Relaxed structures from a DFT study of the etch step *ReO2 + *O → ReO3(g) (the Re is an adatom, and takes O from the terrace) on Re(0001) with 8.6 O per nm² on its terrace

They can include metastable forms and reference structures, such as a clean host or a free molecule. Learned potentials proposed many of the starting structures, and made any amorphous part.

A slab (O11Re65), relaxed in r2SCAN+rVV10 with the first 32 atoms held:
76
Lattice="11.006 0 0 -5.503 9.5315 0 0 0 22.5" pbc="T T F"
Re 0 1.589 6
Re 2.752 1.589 6
Re 5.503 1.589 6
Re 8.255 1.589 6
Re -1.376 3.971 6
Re 1.376 3.971 6
Re 4.127 3.971 6
Re 6.879 3.971 6
Re -2.752 6.354 6
Re 0 6.354 6
Re 2.752 6.354 6
Re 5.503 6.354 6
Re -4.127 8.737 6
Re -1.376 8.737 6
Re 1.376 8.737 6
Re 4.127 8.737 6
Re 1.376 0.794 8.226
Re 4.127 0.794 8.226
Re 6.879 0.794 8.226
Re 9.63 0.794 8.226
Re 0 3.177 8.226
Re 2.752 3.177 8.226
Re 5.503 3.177 8.226
Re 8.255 3.177 8.226
Re -1.376 5.56 8.226
Re 1.376 5.56 8.226
Re 4.127 5.56 8.226
Re 6.879 5.56 8.226
Re -2.752 7.943 8.226
Re 0 7.943 8.226
Re 2.752 7.943 8.226
Re 5.503 7.943 8.226
Re 1.378 3.969 10.426
Re 6.866 3.967 10.405
Re -0.008 1.578 10.455
Re 2.782 1.571 10.511
Re 5.476 1.587 10.501
Re 8.257 1.58 10.519
Re -1.375 3.963 10.478
Re 4.122 3.963 10.497
Re -2.763 6.359 10.494
Re 0.015 6.355 10.493
Re 2.756 6.357 10.53
Re 5.496 6.355 10.527
Re -4.13 8.73 10.506
Re -1.375 8.747 10.458
Re 1.381 8.73 10.524
Re 4.121 8.746 10.533
Re 6.829 0.821 12.646
Re 1.372 0.858 12.577
Re 0.021 3.156 12.573
Re 2.686 3.179 12.599
Re 5.547 3.201 12.591
Re 8.211 3.193 12.617
Re 1.386 5.509 12.648
Re 6.867 5.512 12.644
Re -1.374 5.567 12.622
Re -2.708 7.994 12.632
Re -0.039 7.976 12.635
Re 9.678 0.818 12.66
Re 4.129 5.522 12.682
Re 2.761 7.942 12.694
Re 5.497 7.96 12.682
Re 4.149 0.752 12.786
O 8.242 1.611 13.833
O -1.346 3.923 13.812
O -2.77 6.378 13.834
O 0.011 6.368 13.84
O -4.088 8.849 13.832
O 2.742 6.308 13.885
O 5.519 6.318 13.88
O 1.32 8.775 13.869
O 4.146 8.794 13.915
Re 4.116 2.854 14.639
O 4.132 1.03 14.785
O 4.128 4.093 15.803

A slab (O11Re65), relaxed in r2SCAN+rVV10 with the first 32 atoms held:
76
Lattice="11.006 0 0 -5.503 9.5315 0 0 0 22.5" pbc="T T F"
Re 0 1.589 6
Re 2.752 1.589 6
Re 5.503 1.589 6
Re 8.255 1.589 6
Re -1.376 3.971 6
Re 1.376 3.971 6
Re 4.127 3.971 6
Re 6.879 3.971 6
Re -2.752 6.354 6
Re 0 6.354 6
Re 2.752 6.354 6
Re 5.503 6.354 6
Re -4.127 8.737 6
Re -1.376 8.737 6
Re 1.376 8.737 6
Re 4.127 8.737 6
Re 1.376 0.794 8.226
Re 4.127 0.794 8.226
Re 6.879 0.794 8.226
Re 9.63 0.794 8.226
Re 0 3.177 8.226
Re 2.752 3.177 8.226
Re 5.503 3.177 8.226
Re 8.255 3.177 8.226
Re -1.376 5.56 8.226
Re 1.376 5.56 8.226
Re 4.127 5.56 8.226
Re 6.879 5.56 8.226
Re -2.752 7.943 8.226
Re 0 7.943 8.226
Re 2.752 7.943 8.226
Re 5.503 7.943 8.226
Re 2.749 1.601 10.449
Re 5.493 6.346 10.407
Re 0.001 6.354 10.428
Re -0.005 1.584 10.515
Re 5.512 1.582 10.528
Re 8.245 1.589 10.533
Re -1.378 3.965 10.514
Re 1.398 3.973 10.484
Re 4.102 3.968 10.503
Re 6.879 3.965 10.524
Re -2.75 6.342 10.493
Re 2.762 6.352 10.525
Re -4.14 8.738 10.495
Re -1.365 8.74 10.476
Re 1.383 8.746 10.473
Re 4.124 8.735 10.518
Re 1.415 0.827 12.63
Re 4.092 0.825 12.624
Re 0.047 3.204 12.632
Re -1.334 5.577 12.632
Re 1.326 5.599 12.593
Re 4.184 5.563 12.607
Re 6.834 5.58 12.633
Re -2.755 7.938 12.622
Re 0.036 7.923 12.588
Re 2.7 7.932 12.639
Re 5.486 7.881 12.649
Re 6.885 0.736 12.671
Re 9.615 0.789 12.682
Re 2.74 3.142 12.717
Re 5.459 3.206 12.651
Re 8.26 3.168 12.683
O 5.479 1.586 13.842
O -2.756 6.339 13.844
O -1.314 8.736 13.809
O -4.146 8.752 13.839
O 8.219 1.548 13.914
O 0.052 1.625 13.858
O -1.31 3.997 13.86
O 6.827 4.001 13.862
O 4.082 8.675 13.856
Re 2.746 5.216 14.631
O 2.766 3.403 14.765
O 2.806 6.442 15.811

A slab (O11Re65), relaxed in r2SCAN+rVV10 with the first 32 atoms held:
76
Lattice="11.006 0 0 -5.503 9.5315 0 0 0 22.5" pbc="T T F"
Re 0 1.589 6
Re 2.752 1.589 6
Re 5.503 1.589 6
Re 8.255 1.589 6
Re -1.376 3.971 6
Re 1.376 3.971 6
Re 4.127 3.971 6
Re 6.879 3.971 6
Re -2.752 6.354 6
Re 0 6.354 6
Re 2.752 6.354 6
Re 5.503 6.354 6
Re -4.127 8.737 6
Re -1.376 8.737 6
Re 1.376 8.737 6
Re 4.127 8.737 6
Re 1.376 0.794 8.226
Re 4.127 0.794 8.226
Re 6.879 0.794 8.226
Re 9.63 0.794 8.226
Re 0 3.177 8.226
Re 2.752 3.177 8.226
Re 5.503 3.177 8.226
Re 8.255 3.177 8.226
Re -1.376 5.56 8.226
Re 1.376 5.56 8.226
Re 4.127 5.56 8.226
Re 6.879 5.56 8.226
Re -2.752 7.943 8.226
Re 0 7.943 8.226
Re 2.752 7.943 8.226
Re 5.503 7.943 8.226
Re -0.005 6.356 10.433
Re 5.505 6.362 10.401
Re -0.005 1.58 10.526
Re 2.749 1.592 10.463
Re 5.512 1.586 10.525
Re 8.252 1.587 10.468
Re -1.385 3.971 10.521
Re 1.388 3.958 10.49
Re 4.113 3.98 10.462
Re 6.884 3.968 10.522
Re -2.755 6.345 10.499
Re 2.748 6.349 10.502
Re -4.136 8.749 10.507
Re -1.364 8.75 10.506
Re 1.376 8.749 10.535
Re 4.129 8.742 10.533
Re 1.417 0.824 12.644
Re 4.075 0.839 12.643
Re 2.792 3.171 12.604
Re 5.467 3.2 12.642
Re -1.354 5.58 12.641
Re 1.289 5.609 12.575
Re 4.205 5.583 12.576
Re 6.834 5.573 12.641
Re -2.754 7.943 12.632
Re 0.007 7.889 12.65
Re 6.928 0.816 12.66
Re 9.586 0.821 12.661
Re 8.264 3.122 12.653
Re 0.005 3.187 12.663
Re 2.753 7.899 12.701
Re 5.492 7.89 12.651
O 5.498 1.61 13.848
O 6.873 3.953 13.844
O -4.14 8.743 13.848
O -1.364 8.751 13.845
O 0.001 1.587 13.864
O -1.385 3.978 13.869
O -2.764 6.343 13.854
O 1.367 8.747 13.873
O 4.136 8.758 13.869
O 1.504 4.003 13.984
Re 2.807 5.489 14.568
O 3.186 6.538 15.837

A slab (O8Re64), relaxed in r2SCAN+rVV10 with the first 32 atoms held:
72
Lattice="11.006 0 0 -5.503 9.5315 0 0 0 22.5" pbc="T T F"
Re 0 1.589 6
Re 2.752 1.589 6
Re 5.503 1.589 6
Re 8.255 1.589 6
Re -1.376 3.971 6
Re 1.376 3.971 6
Re 4.127 3.971 6
Re 6.879 3.971 6
Re -2.752 6.354 6
Re 0 6.354 6
Re 2.752 6.354 6
Re 5.503 6.354 6
Re -4.127 8.737 6
Re -1.376 8.737 6
Re 1.376 8.737 6
Re 4.127 8.737 6
Re 1.376 0.794 8.226
Re 4.127 0.794 8.226
Re 6.879 0.794 8.226
Re 9.63 0.794 8.226
Re 0 3.177 8.226
Re 2.752 3.177 8.226
Re 5.503 3.177 8.226
Re 8.255 3.177 8.226
Re -1.376 5.56 8.226
Re 1.376 5.56 8.226
Re 4.127 5.56 8.226
Re 6.879 5.56 8.226
Re -2.752 7.943 8.226
Re 0 7.943 8.226
Re 2.752 7.943 8.226
Re 5.503 7.943 8.226
Re 0.003 6.353 10.442
Re -0.002 1.584 10.543
Re 2.752 1.596 10.454
Re 5.502 1.586 10.538
Re 8.261 1.591 10.46
Re -1.381 3.966 10.534
Re 1.382 3.972 10.473
Re 4.122 3.965 10.481
Re 6.89 3.969 10.478
Re -2.753 6.342 10.505
Re 2.75 6.348 10.458
Re 5.501 6.355 10.463
Re -4.137 8.74 10.521
Re -1.366 8.746 10.52
Re 1.375 8.741 10.533
Re 4.13 8.739 10.534
Re 4.113 5.532 12.548
Re 1.405 5.555 12.535
Re 2.747 3.208 12.556
Re 5.509 3.224 12.619
Re 8.224 3.154 12.613
Re 6.825 5.534 12.604
Re -2.756 7.945 12.648
Re 1.429 0.832 12.671
Re 4.069 0.837 12.67
Re 6.93 0.839 12.665
Re 9.576 0.819 12.665
Re 0.047 3.206 12.672
Re -1.332 5.58 12.656
Re 0.006 7.879 12.661
Re 2.747 7.885 12.654
Re 5.491 7.88 12.662
O 5.501 1.653 13.849
O -1.425 3.948 13.839
O -2.796 6.296 13.836
O 0.005 1.602 13.868
O -4.143 8.745 13.866
O -1.355 8.742 13.868
O 1.382 8.727 13.858
O 4.111 8.719 13.861

A slab (O11Re65), relaxed in r2SCAN+rVV10 with the first 32 atoms held:
76
Lattice="11.006 0 0 -5.503 9.5315 0 0 0 22.5" pbc="T T F"
Re 0 1.589 6
Re 2.752 1.589 6
Re 5.503 1.589 6
Re 8.255 1.589 6
Re -1.376 3.971 6
Re 1.376 3.971 6
Re 4.127 3.971 6
Re 6.879 3.971 6
Re -2.752 6.354 6
Re 0 6.354 6
Re 2.752 6.354 6
Re 5.503 6.354 6
Re -4.127 8.737 6
Re -1.376 8.737 6
Re 1.376 8.737 6
Re 4.127 8.737 6
Re 1.376 0.794 8.226
Re 4.127 0.794 8.226
Re 6.879 0.794 8.226
Re 9.63 0.794 8.226
Re 0 3.177 8.226
Re 2.752 3.177 8.226
Re 5.503 3.177 8.226
Re 8.255 3.177 8.226
Re -1.376 5.56 8.226
Re 1.376 5.56 8.226
Re 4.127 5.56 8.226
Re 6.879 5.56 8.226
Re -2.752 7.943 8.226
Re 0 7.943 8.226
Re 2.752 7.943 8.226
Re 5.503 7.943 8.226
Re -1.37 8.725 10.434
Re 0.007 1.597 10.532
Re 2.749 1.599 10.517
Re 5.501 1.595 10.506
Re 8.269 1.596 10.516
Re -1.366 3.96 10.468
Re 1.369 3.958 10.486
Re 4.127 3.984 10.467
Re 6.889 3.964 10.52
Re -2.742 6.348 10.503
Re 0.007 6.35 10.523
Re 2.754 6.366 10.528
Re 5.491 6.359 10.478
Re -4.139 8.724 10.458
Re 1.372 8.732 10.508
Re 4.125 8.721 10.514
Re 4.125 0.747 12.628
Re 9.628 0.782 12.648
Re -0.015 3.22 12.607
Re 2.766 3.237 12.608
Re 5.465 3.198 12.627
Re 1.393 5.513 12.599
Re 4.129 5.53 12.644
Re 6.843 5.593 12.615
Re 5.534 7.941 12.617
Re -2.73 7.977 12.56
Re -0.021 7.972 12.649
Re 1.38 0.732 12.654
Re 6.883 0.78 12.665
Re 8.302 3.203 12.662
Re -1.355 5.507 12.652
Re 2.807 7.931 12.713
O 0.013 1.641 13.825
O 2.744 1.646 13.805
O 6.869 4.009 13.829
O 0.042 6.32 13.834
O -2.757 6.411 13.801
O 5.455 1.594 13.855
O 8.29 1.605 13.881
O 1.35 8.716 13.886
O 4.237 5.408 14.776
Re 4.054 7.19 14.847
O 5.654 7.987 14.761
O 3.012 7.756 16.062

A slab (O11Re65), relaxed in r2SCAN+rVV10 with the first 32 atoms held:
76
Lattice="11.006 0 0 -5.503 9.5315 0 0 0 22.5" pbc="T T F"
Re 0 1.589 6
Re 2.752 1.589 6
Re 5.503 1.589 6
Re 8.255 1.589 6
Re -1.376 3.971 6
Re 1.376 3.971 6
Re 4.127 3.971 6
Re 6.879 3.971 6
Re -2.752 6.354 6
Re 0 6.354 6
Re 2.752 6.354 6
Re 5.503 6.354 6
Re -4.127 8.737 6
Re -1.376 8.737 6
Re 1.376 8.737 6
Re 4.127 8.737 6
Re 1.376 0.794 8.226
Re 4.127 0.794 8.226
Re 6.879 0.794 8.226
Re 9.63 0.794 8.226
Re 0 3.177 8.226
Re 2.752 3.177 8.226
Re 5.503 3.177 8.226
Re 8.255 3.177 8.226
Re -1.376 5.56 8.226
Re 1.376 5.56 8.226
Re 4.127 5.56 8.226
Re 6.879 5.56 8.226
Re -2.752 7.943 8.226
Re 0 7.943 8.226
Re 2.752 7.943 8.226
Re 5.503 7.943 8.226
Re -4.135 8.749 10.439
Re -0.012 1.601 10.466
Re 2.738 1.586 10.499
Re 5.515 1.594 10.508
Re 8.255 1.586 10.474
Re -1.386 3.975 10.546
Re 1.378 3.984 10.522
Re 4.11 3.978 10.511
Re 6.888 3.971 10.531
Re -2.746 6.344 10.524
Re 0.01 6.347 10.461
Re 2.751 6.343 10.488
Re 5.485 6.35 10.455
Re -1.373 8.736 10.502
Re 4.123 8.748 10.515
Re 1.376 8.751 10.529
Re 1.352 0.788 12.596
Re 9.655 0.83 12.607
Re 0.014 3.133 12.602
Re 5.489 3.178 12.631
Re 1.356 5.592 12.63
Re 4.15 5.579 12.613
Re 6.811 5.599 12.646
Re -0.007 7.901 12.632
Re 2.751 7.898 12.639
Re -2.792 7.959 12.614
Re 5.545 7.954 12.565
Re 4.118 0.802 12.657
Re 6.914 0.827 12.666
Re 8.262 3.099 12.67
Re 2.732 3.216 12.705
Re -1.304 5.59 12.662
O -1.322 3.925 13.836
O 6.865 3.977 13.841
O -2.766 6.357 13.828
O 1.395 8.72 13.843
O 4.176 8.756 13.792
O 2.668 1.542 13.854
O 5.527 1.615 13.881
O -1.397 8.695 13.853
O 4.22 5.66 14.748
Re 2.755 4.635 14.838
O 1.3 5.676 14.76
O 2.738 3.46 16.064

A slab (O11Re65), relaxed in r2SCAN+rVV10 with the first 32 atoms held:
76
Lattice="11.006 0 0 -5.503 9.5315 0 0 0 22.5" pbc="T T F"
Re 0 1.589 6
Re 2.752 1.589 6
Re 5.503 1.589 6
Re 8.255 1.589 6
Re -1.376 3.971 6
Re 1.376 3.971 6
Re 4.127 3.971 6
Re 6.879 3.971 6
Re -2.752 6.354 6
Re 0 6.354 6
Re 2.752 6.354 6
Re 5.503 6.354 6
Re -4.127 8.737 6
Re -1.376 8.737 6
Re 1.376 8.737 6
Re 4.127 8.737 6
Re 1.376 0.794 8.226
Re 4.127 0.794 8.226
Re 6.879 0.794 8.226
Re 9.63 0.794 8.226
Re 0 3.177 8.226
Re 2.752 3.177 8.226
Re 5.503 3.177 8.226
Re 8.255 3.177 8.226
Re -1.376 5.56 8.226
Re 1.376 5.56 8.226
Re 4.127 5.56 8.226
Re 6.879 5.56 8.226
Re -2.752 7.943 8.226
Re 0 7.943 8.226
Re 2.752 7.943 8.226
Re 5.503 7.943 8.226
Re 2.747 1.587 10.442
Re -4.138 8.75 10.434
Re 0.003 1.591 10.525
Re 5.515 1.588 10.464
Re 8.25 1.58 10.539
Re -1.374 3.967 10.531
Re 1.391 3.983 10.517
Re 4.126 3.993 10.536
Re 6.886 3.973 10.515
Re -2.748 6.347 10.51
Re 0.014 6.344 10.452
Re 2.752 6.345 10.499
Re 5.48 6.348 10.469
Re -1.37 8.738 10.488
Re 1.379 8.749 10.534
Re 4.13 8.74 10.525
Re 1.411 0.781 12.589
Re 4.113 0.839 12.584
Re 2.782 3.144 12.624
Re 5.477 3.127 12.599
Re -1.324 5.58 12.642
Re 1.349 5.577 12.624
Re 6.818 5.587 12.642
Re 0.005 7.897 12.625
Re 2.76 7.882 12.646
Re 5.541 7.93 12.574
Re -2.804 7.976 12.604
Re 6.834 0.826 12.677
Re 9.641 0.794 12.691
Re 0.047 3.183 12.654
Re 8.249 3.163 12.687
Re 4.149 5.594 12.683
O 6.782 3.957 13.843
O -2.763 6.37 13.823
O 4.191 8.649 13.841
O 1.367 8.712 13.842
O -1.386 8.788 13.797
O 0.101 1.564 13.862
O 8.211 1.573 13.916
O -1.32 3.991 13.869
Re 2.735 4.46 14.808
O 1.293 5.523 14.752
O 4.191 5.517 14.768
O 2.731 3.256 16.01
